Relaxed structures from a DFT study of trimethyl(pyrrolidino)silane adsorbed on Ru(0001), with a full layer of H in fcc hollows

They can include metastable forms and reference structures, such as a clean host or a free molecule. Learned potentials proposed many of the starting structures, and made any amorphous part.

A slab (C7H33NRu64Si), relaxed in r2SCAN+rVV10 with the first 32 atoms held:
106
Lattice="10.788 0 0 -5.394 9.3427 0 0 0 31" pbc="T T F"
Ru 0 1.557 5
Ru 2.697 1.557 5
Ru 5.394 1.557 5
Ru 8.091 1.557 5
Ru -1.349 3.893 5
Ru 1.349 3.893 5
Ru 4.045 3.893 5
Ru 6.743 3.893 5
Ru -2.697 6.229 5
Ru 0 6.229 5
Ru 2.697 6.229 5
Ru 5.394 6.229 5
Ru -4.045 8.564 5
Ru -1.349 8.564 5
Ru 1.349 8.564 5
Ru 4.045 8.564 5
Ru 1.349 0.779 7.126
Ru 4.045 0.779 7.126
Ru 6.743 0.779 7.126
Ru 9.44 0.779 7.126
Ru 0 3.114 7.126
Ru 2.697 3.114 7.126
Ru 5.394 3.114 7.126
Ru 8.091 3.114 7.126
Ru -1.349 5.45 7.126
Ru 1.349 5.45 7.126
Ru 4.045 5.45 7.126
Ru 6.743 5.45 7.126
Ru -2.697 7.786 7.126
Ru 0 7.786 7.126
Ru 2.697 7.786 7.126
Ru 5.394 7.786 7.126
Ru 0.006 1.555 9.231
Ru 2.703 1.555 9.233
Ru 5.399 1.555 9.236
Ru 8.097 1.556 9.234
Ru -1.344 3.89 9.233
Ru 1.353 3.89 9.233
Ru 4.051 3.891 9.232
Ru 6.747 3.889 9.236
Ru -2.692 6.226 9.232
Ru 0.005 6.226 9.231
Ru 2.702 6.225 9.23
Ru 5.4 6.226 9.23
Ru -4.039 8.562 9.232
Ru -1.344 8.561 9.232
Ru 1.353 8.562 9.228
Ru 4.051 8.562 9.231
Ru 1.356 0.774 11.338
Ru 4.053 0.778 11.341
Ru 6.751 0.773 11.332
Ru 9.45 0.777 11.336
Ru 0.008 3.111 11.338
Ru 2.705 3.109 11.337
Ru 5.401 3.11 11.346
Ru 8.098 3.109 11.342
Ru -1.34 5.446 11.337
Ru 1.356 5.449 11.337
Ru 4.054 5.444 11.332
Ru 6.751 5.448 11.339
Ru -2.69 7.781 11.338
Ru 0.008 7.779 11.336
Ru 2.704 7.78 11.333
Ru 5.403 7.782 11.335
H -1.334 2.324 12.378
H 1.356 2.328 12.372
H 4.047 2.326 12.374
H 6.742 2.322 12.357
H -2.69 4.677 12.371
H 0.011 4.664 12.376
H 2.709 4.674 12.365
H 5.414 4.669 12.368
H -4.037 7.002 12.376
H -1.336 7.003 12.374
H 1.36 7.006 12.378
H 4.051 7.011 12.36
H -5.384 9.337 12.374
H -2.689 9.337 12.375
H 0.001 9.331 12.361
H 2.729 9.33 12.358
H 6.939 0.428 14.163
H 7.572 3.149 14.207
H 4.661 5.872 14.29
H 4.661 1.084 14.399
H 2.709 3.436 14.411
N 5.671 2.825 15.102
C 6.657 0.652 15.196
C 5.324 1.397 15.217
C 7.127 2.981 15.202
C 5.022 5.705 15.307
H 6.095 5.91 15.311
H 8.675 1.462 15.522
C 2.863 3.511 15.49
H 1.222 9.05 15.739
C 7.635 1.665 15.786
H 7.397 3.847 15.814
H 2.585 2.552 15.934
Si 4.624 3.979 15.889
H 2.168 4.265 15.871
H 4.541 6.443 15.955
H 4.788 1.193 16.157
H 7.553 1.682 16.877
C 4.885 3.895 17.747
H 5.908 4.169 18.017
H 4.696 2.891 18.135
H 4.214 4.581 18.27

A slab (C7H33NRu64Si), relaxed in r2SCAN+rVV10 with the first 32 atoms held:
106
Lattice="10.788 0 0 -5.394 9.3427 0 0 0 31" pbc="T T F"
Ru 0 1.557 5
Ru 2.697 1.557 5
Ru 5.394 1.557 5
Ru 8.091 1.557 5
Ru -1.349 3.893 5
Ru 1.349 3.893 5
Ru 4.045 3.893 5
Ru 6.743 3.893 5
Ru -2.697 6.229 5
Ru 0 6.229 5
Ru 2.697 6.229 5
Ru 5.394 6.229 5
Ru -4.045 8.564 5
Ru -1.349 8.564 5
Ru 1.349 8.564 5
Ru 4.045 8.564 5
Ru 1.349 0.779 7.126
Ru 4.045 0.779 7.126
Ru 6.743 0.779 7.126
Ru 9.44 0.779 7.126
Ru 0 3.114 7.126
Ru 2.697 3.114 7.126
Ru 5.394 3.114 7.126
Ru 8.091 3.114 7.126
Ru -1.349 5.45 7.126
Ru 1.349 5.45 7.126
Ru 4.045 5.45 7.126
Ru 6.743 5.45 7.126
Ru -2.697 7.786 7.126
Ru 0 7.786 7.126
Ru 2.697 7.786 7.126
Ru 5.394 7.786 7.126
Ru 0.005 1.554 9.233
Ru 2.701 1.555 9.231
Ru 5.4 1.554 9.233
Ru 8.097 1.554 9.235
Ru -1.343 3.891 9.231
Ru 1.352 3.891 9.23
Ru 4.05 3.89 9.229
Ru 6.748 3.889 9.232
Ru -2.691 6.226 9.233
Ru 0.006 6.226 9.233
Ru 2.701 6.225 9.231
Ru 5.4 6.226 9.231
Ru -4.04 8.563 9.23
Ru -1.343 8.561 9.231
Ru 1.353 8.563 9.236
Ru 4.05 8.562 9.232
Ru 1.357 0.774 11.338
Ru 4.052 0.773 11.336
Ru 6.751 0.775 11.346
Ru 9.446 0.773 11.34
Ru 0.009 3.111 11.337
Ru 2.702 3.112 11.335
Ru 5.404 3.112 11.334
Ru 8.098 3.111 11.337
Ru -1.341 5.445 11.339
Ru 1.356 5.444 11.338
Ru 4.054 5.442 11.334
Ru 6.75 5.446 11.337
Ru -2.689 7.783 11.338
Ru 0.007 7.785 11.342
Ru 2.705 7.783 11.334
Ru 5.403 7.783 11.335
H 5.393 0.011 12.364
H -1.337 2.325 12.372
H 1.36 2.329 12.375
H 4.043 2.322 12.352
H 6.754 2.337 12.369
H -2.687 4.673 12.37
H 0.01 4.667 12.378
H 2.709 4.67 12.378
H 5.404 4.67 12.373
H -4.036 7.002 12.373
H -1.346 6.997 12.374
H 1.354 6.992 12.363
H 4.075 6.995 12.357
H -5.382 9.334 12.375
H -2.684 9.338 12.377
H 2.705 9.334 12.368
H 2.893 7.289 14.207
H 0.315 8.267 14.205
H 5.042 2.865 14.275
H 9.03 0.203 14.447
H 8.088 3.198 14.397
N 7.008 0.34 15.115
C 2.864 7.652 15.238
C 0.674 8.559 15.207
H 4.202 1.721 15.319
C 4.978 2.49 15.299
C 2.992 9.174 15.255
C 7.993 3.064 15.478
H 1.063 6.433 15.568
H 3.666 7.158 15.787
C 1.473 7.413 15.821
H -0.213 8.823 15.792
Si 6.63 1.859 15.888
H 8.962 2.736 15.86
H 4.643 3.315 15.935
H 7.781 4.045 15.914
H 8.837 0.163 16.202
H 1.495 7.509 16.911
C 6.548 1.612 17.747
H 5.759 0.905 18.017
H 7.49 1.226 18.146
H 6.335 2.552 18.262

A slab (C7H33NRu64Si), relaxed in r2SCAN+rVV10 with the first 32 atoms held:
106
Lattice="10.788 0 0 -5.394 9.3427 0 0 0 31" pbc="T T F"
Ru 0 1.557 5
Ru 2.697 1.557 5
Ru 5.394 1.557 5
Ru 8.091 1.557 5
Ru -1.349 3.893 5
Ru 1.349 3.893 5
Ru 4.045 3.893 5
Ru 6.743 3.893 5
Ru -2.697 6.229 5
Ru 0 6.229 5
Ru 2.697 6.229 5
Ru 5.394 6.229 5
Ru -4.045 8.564 5
Ru -1.349 8.564 5
Ru 1.349 8.564 5
Ru 4.045 8.564 5
Ru 1.349 0.779 7.126
Ru 4.045 0.779 7.126
Ru 6.743 0.779 7.126
Ru 9.44 0.779 7.126
Ru 0 3.114 7.126
Ru 2.697 3.114 7.126
Ru 5.394 3.114 7.126
Ru 8.091 3.114 7.126
Ru -1.349 5.45 7.126
Ru 1.349 5.45 7.126
Ru 4.045 5.45 7.126
Ru 6.743 5.45 7.126
Ru -2.697 7.786 7.126
Ru 0 7.786 7.126
Ru 2.697 7.786 7.126
Ru 5.394 7.786 7.126
Ru 0.006 1.554 9.231
Ru 2.702 1.555 9.231
Ru 5.399 1.553 9.229
Ru 8.098 1.555 9.23
Ru -1.342 3.89 9.232
Ru 1.353 3.889 9.234
Ru 4.05 3.89 9.232
Ru 6.748 3.89 9.232
Ru -2.691 6.227 9.23
Ru 0.006 6.226 9.234
Ru 2.701 6.225 9.236
Ru 5.399 6.227 9.231
Ru -4.041 8.562 9.233
Ru -1.345 8.561 9.232
Ru 1.354 8.562 9.231
Ru 4.05 8.561 9.233
Ru 1.357 0.774 11.337
Ru 4.052 0.777 11.335
Ru 6.75 0.775 11.332
Ru 9.448 0.776 11.338
Ru 0.006 3.109 11.339
Ru 2.706 3.107 11.339
Ru 5.402 3.109 11.335
Ru 8.1 3.11 11.336
Ru -1.342 5.445 11.338
Ru 1.356 5.45 11.345
Ru 4.054 5.445 11.334
Ru 6.752 5.448 11.334
Ru -2.69 7.781 11.337
Ru 0.008 7.78 11.335
Ru 2.702 7.782 11.342
Ru 5.402 7.782 11.34
H 5.407 0.005 12.359
H -1.34 2.328 12.378
H 1.36 2.335 12.377
H 4.057 2.332 12.379
H 6.75 2.336 12.367
H 2.717 4.65 12.362
H -2.687 4.667 12.373
H -0.005 4.658 12.371
H 5.422 4.653 12.359
H -4.04 7 12.378
H -1.339 6.996 12.37
H 1.354 7.022 12.369
H 4.05 7.01 12.36
H -5.386 9.337 12.375
H -2.684 9.335 12.375
H 2.713 9.338 12.365
H 4.37 5.537 14.149
H 1.564 5.624 14.068
H -0.474 8.253 14.333
H 7.38 1.023 14.372
H 4.281 7.862 14.617
C 1.798 5.897 15.116
H 2.863 3.988 15.249
C 4.169 5.755 15.201
N 2.318 7.26 15.191
C 7.523 0.833 15.438
C 3.781 7.226 15.357
C -0.386 8.379 15.414
H 8.597 0.877 15.64
C 2.917 5.004 15.646
H 0.863 5.787 15.675
H -0.943 9.279 15.686
H 5.064 5.496 15.768
H -0.882 7.53 15.889
Si 1.397 8.536 15.941
H 7.05 1.65 15.989
H 4.073 7.596 16.351
H 2.868 4.951 16.738
C 1.487 8.378 17.81
H 1.115 7.405 18.142
H 2.509 8.488 18.18
H 0.879 9.146 18.296

A slab (C7H33NRu64Si), relaxed in r2SCAN+rVV10 with the first 32 atoms held:
106
Lattice="10.788 0 0 -5.394 9.3427 0 0 0 31" pbc="T T F"
Ru 0 1.557 5
Ru 2.697 1.557 5
Ru 5.394 1.557 5
Ru 8.091 1.557 5
Ru -1.349 3.893 5
Ru 1.349 3.893 5
Ru 4.045 3.893 5
Ru 6.743 3.893 5
Ru -2.697 6.229 5
Ru 0 6.229 5
Ru 2.697 6.229 5
Ru 5.394 6.229 5
Ru -4.045 8.564 5
Ru -1.349 8.564 5
Ru 1.349 8.564 5
Ru 4.045 8.564 5
Ru 1.349 0.779 7.126
Ru 4.045 0.779 7.126
Ru 6.743 0.779 7.126
Ru 9.44 0.779 7.126
Ru 0 3.114 7.126
Ru 2.697 3.114 7.126
Ru 5.394 3.114 7.126
Ru 8.091 3.114 7.126
Ru -1.349 5.45 7.126
Ru 1.349 5.45 7.126
Ru 4.045 5.45 7.126
Ru 6.743 5.45 7.126
Ru -2.697 7.786 7.126
Ru 0 7.786 7.126
Ru 2.697 7.786 7.126
Ru 5.394 7.786 7.126
Ru 0.006 1.554 9.23
Ru 2.702 1.554 9.233
Ru 5.398 1.555 9.231
Ru 8.097 1.554 9.232
Ru -1.343 3.891 9.231
Ru 1.355 3.89 9.232
Ru 4.05 3.89 9.232
Ru 6.748 3.891 9.231
Ru -2.692 6.226 9.232
Ru 0.004 6.226 9.232
Ru 2.702 6.225 9.236
Ru 5.398 6.225 9.237
Ru -4.041 8.56 9.232
Ru -1.344 8.562 9.231
Ru 1.353 8.561 9.228
Ru 4.052 8.561 9.233
Ru 1.355 0.774 11.339
Ru 4.055 0.772 11.337
Ru 6.748 0.774 11.333
Ru 9.45 0.775 11.337
Ru 0.006 3.11 11.337
Ru 2.704 3.111 11.337
Ru 5.401 3.111 11.332
Ru 8.1 3.112 11.334
Ru -1.343 5.445 11.338
Ru 1.359 5.443 11.341
Ru 4.051 5.443 11.347
Ru 6.751 5.444 11.339
Ru -2.689 7.782 11.337
Ru 0.007 7.784 11.336
Ru 2.703 7.783 11.332
Ru 5.401 7.781 11.343
H 8.104 0.018 12.358
H -1.338 2.329 12.374
H 1.354 2.327 12.369
H 4.061 2.327 12.365
H 6.761 2.321 12.359
H -2.689 4.664 12.377
H 0.008 4.665 12.374
H 2.698 4.661 12.375
H 5.413 4.676 12.369
H -4.03 6.994 12.372
H -1.336 7.002 12.374
H 1.347 6.996 12.361
H 4.045 6.999 12.356
H -5.387 9.341 12.38
H -2.688 9.339 12.376
H 0.015 9.336 12.379
H 5.183 7.157 14.237
H 2.553 8.078 14.157
H 5.896 3.23 14.282
H 2.812 2.889 14.376
H 1.869 5.804 14.379
N 3.874 5.72 15.099
C 2.482 6.193 15.204
C 4.787 6.864 15.223
C 2.571 7.717 15.189
C 5.946 3.619 15.301
H 6.696 4.414 15.31
C 2.937 2.979 15.458
H 4.332 8.982 15.554
H 1.743 8.19 15.718
H 3.19 1.988 15.844
H 5.652 6.62 15.848
C 3.94 7.994 15.804
H 6.309 2.814 15.946
H 1.97 3.262 15.881
Si 4.274 4.209 15.877
H 2.014 5.848 16.138
H 3.893 7.906 16.893
C 4.329 4.459 17.737
H 5.106 5.173 18.022
H 3.376 4.833 18.12
H 4.544 3.52 18.254

A slab (C7H33NRu64Si), relaxed in rev-vdW-DF2 with the first 32 atoms held:
106
Lattice="10.8452 0 0 -5.4226 9.3922 0 0 0 31.1643" pbc="T T F"
Ru 0 1.565 5.027
Ru 2.711 1.565 5.027
Ru 5.423 1.565 5.027
Ru 8.134 1.565 5.027
Ru -1.356 3.914 5.027
Ru 1.356 3.914 5.027
Ru 4.066 3.914 5.027
Ru 6.779 3.914 5.027
Ru -2.711 6.262 5.027
Ru 0 6.262 5.027
Ru 2.711 6.262 5.027
Ru 5.423 6.262 5.027
Ru -4.066 8.609 5.027
Ru -1.356 8.609 5.027
Ru 1.356 8.609 5.027
Ru 4.066 8.609 5.027
Ru 1.356 0.783 7.164
Ru 4.066 0.783 7.164
Ru 6.779 0.783 7.164
Ru 9.49 0.783 7.164
Ru 0 3.131 7.164
Ru 2.711 3.131 7.164
Ru 5.423 3.131 7.164
Ru 8.134 3.131 7.164
Ru -1.356 5.479 7.164
Ru 1.356 5.479 7.164
Ru 4.066 5.479 7.164
Ru 6.779 5.479 7.164
Ru -2.711 7.827 7.164
Ru 0 7.827 7.164
Ru 2.711 7.827 7.164
Ru 5.423 7.827 7.164
Ru 0.006 1.563 9.28
Ru 2.716 1.562 9.281
Ru 5.427 1.563 9.279
Ru 8.139 1.563 9.28
Ru -1.35 3.911 9.281
Ru 1.362 3.91 9.28
Ru 4.072 3.91 9.279
Ru 6.784 3.911 9.278
Ru -2.706 6.259 9.281
Ru 0.005 6.259 9.28
Ru 2.717 6.258 9.283
Ru 5.427 6.259 9.283
Ru -4.062 8.607 9.282
Ru -1.351 8.606 9.28
Ru 1.36 8.607 9.278
Ru 4.073 8.607 9.282
Ru 1.363 0.78 11.398
Ru 4.076 0.777 11.394
Ru 6.784 0.78 11.393
Ru 9.499 0.781 11.396
Ru 0.007 3.127 11.397
Ru 2.717 3.127 11.395
Ru 5.43 3.128 11.391
Ru 8.141 3.127 11.393
Ru -1.349 5.475 11.396
Ru 1.365 5.474 11.399
Ru 4.074 5.474 11.402
Ru 6.787 5.475 11.394
Ru -2.703 7.824 11.397
Ru 0.006 7.824 11.395
Ru 2.718 7.824 11.391
Ru 5.43 7.822 11.403
H 0.006 0.005 12.444
H 8.148 0.013 12.429
H -1.347 2.342 12.442
H 1.367 2.343 12.444
H 4.082 2.341 12.43
H 6.786 2.339 12.437
H -2.698 4.691 12.439
H 0.008 4.691 12.442
H 2.716 4.689 12.443
H 5.43 4.697 12.437
H -4.049 7.03 12.44
H -1.345 7.039 12.443
H 1.357 7.031 12.434
H 4.063 7.027 12.426
H -2.704 9.388 12.444
H 0.014 9.386 12.444
H 5.261 7.481 14.204
H 2.513 8.13 14.251
H 6.578 3.948 14.39
H 3.532 2.994 14.541
H 2.146 5.801 14.601
C 4.957 7.22 15.244
N 4.177 5.979 15.263
C 2.651 7.826 15.301
C 2.739 6.298 15.391
H 4.284 9.307 15.447
C 6.546 4.199 15.46
C 3.639 3.117 15.629
H 7.209 5.063 15.621
H 5.892 7.124 15.823
C 4.021 8.298 15.798
H 1.807 8.233 15.875
H 4.025 2.17 16.038
H 6.972 3.349 16.018
Si 4.797 4.531 16.042
H 2.634 3.276 16.051
H 2.339 5.944 16.363
H 4.053 8.297 16.901
C 4.824 4.791 17.912
H 5.491 5.623 18.189
H 3.821 5.02 18.304
H 5.185 3.89 18.431

A slab (C7H33NRu64Si), relaxed in vdW-DF2 with the first 32 atoms held:
106
Lattice="11.1785 0 0 -5.5893 9.6809 0 0 0 32.1222" pbc="T T F"
Ru 0 1.613 5.181
Ru 2.795 1.613 5.181
Ru 5.589 1.613 5.181
Ru 8.384 1.613 5.181
Ru -1.398 4.034 5.181
Ru 1.398 4.034 5.181
Ru 4.191 4.034 5.181
Ru 6.987 4.034 5.181
Ru -2.795 6.455 5.181
Ru 0 6.455 5.181
Ru 2.795 6.455 5.181
Ru 5.589 6.455 5.181
Ru -4.191 8.874 5.181
Ru -1.398 8.874 5.181
Ru 1.398 8.874 5.181
Ru 4.191 8.874 5.181
Ru 1.398 0.807 7.384
Ru 4.191 0.807 7.384
Ru 6.987 0.807 7.384
Ru 9.782 0.807 7.384
Ru 0 3.227 7.384
Ru 2.795 3.227 7.384
Ru 5.589 3.227 7.384
Ru 8.384 3.227 7.384
Ru -1.398 5.647 7.384
Ru 1.398 5.647 7.384
Ru 4.191 5.647 7.384
Ru 6.987 5.647 7.384
Ru -2.795 8.068 7.384
Ru 0 8.068 7.384
Ru 2.795 8.068 7.384
Ru 5.589 8.068 7.384
Ru 0.006 1.61 9.566
Ru 2.8 1.61 9.568
Ru 5.595 1.61 9.565
Ru 8.39 1.61 9.566
Ru -1.391 4.031 9.566
Ru 1.403 4.031 9.566
Ru 4.197 4.031 9.564
Ru 6.993 4.031 9.564
Ru -2.789 6.451 9.566
Ru 0.005 6.451 9.566
Ru 2.8 6.45 9.566
Ru 5.594 6.451 9.568
Ru -4.186 8.871 9.566
Ru -1.392 8.871 9.566
Ru 1.402 8.871 9.564
Ru 4.199 8.871 9.566
Ru 1.403 0.803 11.749
Ru 4.201 0.802 11.747
Ru 6.991 0.804 11.746
Ru 9.79 0.804 11.748
Ru 0.006 3.223 11.748
Ru 2.8 3.225 11.745
Ru 5.595 3.223 11.741
Ru 8.391 3.224 11.746
Ru -1.392 5.643 11.748
Ru 1.406 5.642 11.75
Ru 6.995 5.643 11.745
Ru -2.788 8.064 11.748
Ru 0.006 8.065 11.747
Ru 2.8 8.064 11.74
Ru 4.196 5.642 11.75
Ru 5.597 8.064 11.75
H 8.392 0.008 12.761
H -1.391 2.416 12.771
H 1.403 2.415 12.77
H 4.203 2.415 12.763
H 6.994 2.413 12.765
H -2.789 4.836 12.773
H 0.007 4.838 12.771
H 2.796 4.838 12.773
H 5.596 4.842 12.761
H -4.185 7.252 12.771
H -1.39 7.258 12.771
H 1.398 7.25 12.763
H 4.196 7.254 12.757
H -5.586 9.678 12.776
H -2.788 9.679 12.772
H 0.01 9.676 12.775
H 2.672 8.302 14.768
H 3.192 3.088 14.944
H 6.31 3.86 14.875
H 5.403 7.371 14.883
H 2.073 6.018 15.135
C 2.741 8.006 15.817
N 4.091 5.996 15.87
C 2.672 6.465 15.937
C 5.008 7.171 15.89
C 3.262 3.159 16.032
C 6.277 3.971 15.96
H 4.513 9.317 16.006
H 7.025 4.72 16.24
H 3.53 2.169 16.414
H 6.585 3.018 16.403
H 2.266 3.401 16.416
C 4.141 8.356 16.37
H 1.929 8.497 16.355
H 5.869 6.995 16.543
Si 4.548 4.439 16.56
H 2.206 6.176 16.89
H 4.121 8.388 17.464
C 4.571 4.543 18.459
H 5.297 5.284 18.808
H 4.843 3.581 18.904
H 3.591 4.825 18.856
